Relaxed surfaces of Ta3N2Ga2 (P-6m2)

Miller indices refer to the conventional cell with roughly a = 3.0 Å, c = 12.6 Å. A slab's termination, or an adsorbate's site, needn't be the most stable one. Unless it was free, the lattice is the bulk crystal's, which may come from another functional.

A (0001) slab (2 Ga, 2 N and 3 Ta atoms), relaxed in r2SCAN:
7
Lattice="2.941 0 0 -1.4705 2.547 0 0 0 25.1119" pbc="T T F"
Ga 1.47 0.849 7.385
Ta 0 0 9.671
N 0 1.698 11.133
Ta 0 0 12.556
N 0 1.698 13.979
Ta 0 0 15.441
Ga 1.47 0.849 17.727

A (0001) slab with H added as an adsorbate (14 Ga, 1 H, 14 N and 21 Ta atoms), relaxed in r2SCAN with the first 28 atoms held:
50
Lattice="-1.4705 7.6409 0 -7.3524 2.547 0 0 0 25.1119" pbc="T T F"
Ga -1.47 0.849 6.135
Ga -5.882 3.396 6.135
Ga -2.941 3.396 6.135
Ga -7.352 5.943 6.135
Ga -4.411 5.943 6.135
Ga -1.47 5.943 6.135
Ga -5.882 8.49 6.135
Ta 0 0 8.421
Ta -4.411 2.547 8.421
Ta -1.47 2.547 8.421
Ta -5.882 5.094 8.421
Ta -2.941 5.094 8.421
Ta -7.352 7.641 8.421
Ta -4.411 7.641 8.421
N -2.941 1.698 9.883
N -7.352 4.245 9.883
N -4.411 4.245 9.883
N -1.47 4.245 9.883
N -5.882 6.792 9.883
N -2.941 6.792 9.883
N -7.352 9.339 9.883
Ta 0 0 11.306
Ta -4.411 2.547 11.306
Ta -1.47 2.547 11.306
Ta -5.882 5.094 11.306
Ta -2.941 5.094 11.306
Ta -7.352 7.641 11.306
Ta -4.411 7.641 11.306
N -2.943 1.708 12.73
N -7.347 4.237 12.734
N -4.42 4.244 12.733
N -1.47 4.245 12.727
N -5.889 6.784 12.73
N -2.931 6.789 12.73
N -7.35 9.347 12.733
Ta -4.41 7.641 14.135
Ta -4.413 2.562 14.217
Ta -1.456 2.551 14.183
Ta -5.894 5.084 14.218
Ta -2.946 5.08 14.183
Ta -7.359 7.653 14.184
Ta -8.808 10.181 14.22
Ga -1.508 0.735 16.418
Ga -4.491 6.031 16.415
Ga -5.751 8.513 16.419
Ga -2.777 3.257 16.478
Ga -5.885 3.391 16.48
Ga -1.666 5.862 16.48
Ga -7.314 6.153 16.48
H -5.877 3.394 18.022

A (0001) slab with H added as an adsorbate (14 Ga, 1 H, 14 N and 21 Ta atoms), relaxed in r2SCAN with the first 28 atoms held:
50
Lattice="-1.4705 7.6409 0 -7.3524 2.547 0 0 0 25.1119" pbc="T T F"
Ga -1.47 0.849 6.135
Ga -5.882 3.396 6.135
Ga -2.941 3.396 6.135
Ga -7.352 5.943 6.135
Ga -4.411 5.943 6.135
Ga -1.47 5.943 6.135
Ga -5.882 8.49 6.135
Ta 0 0 8.421
Ta -4.411 2.547 8.421
Ta -1.47 2.547 8.421
Ta -5.882 5.094 8.421
Ta -2.941 5.094 8.421
Ta -7.352 7.641 8.421
Ta -4.411 7.641 8.421
N -2.941 1.698 9.883
N -7.352 4.245 9.883
N -4.411 4.245 9.883
N -1.47 4.245 9.883
N -5.882 6.792 9.883
N -2.941 6.792 9.883
N -7.352 9.339 9.883
Ta 0 0 11.306
Ta -4.411 2.547 11.306
Ta -1.47 2.547 11.306
Ta -5.882 5.094 11.306
Ta -2.941 5.094 11.306
Ta -7.352 7.641 11.306
Ta -4.411 7.641 11.306
N -2.941 1.698 12.727
N -4.419 4.23 12.734
N -1.471 4.24 12.724
N -7.361 4.259 12.734
N -5.865 6.792 12.734
N -2.945 6.795 12.724
N -7.348 9.341 12.724
Ta -7.338 2.544 14.161
Ta -4.428 2.538 14.217
Ta -1.47 2.566 14.217
Ta -5.882 5.094 14.222
Ta -2.946 5.108 14.161
Ta -7.362 7.63 14.161
Ta -4.395 7.631 14.217
H -2.941 1.698 15.193
Ga -1.47 5.943 16.352
Ga -1.006 0.863 16.567
Ga -5.737 3.418 16.559
Ga -3.186 3.791 16.567
Ga -7.406 5.807 16.559
Ga -4.503 6.057 16.559
Ga -6.102 8.08 16.567
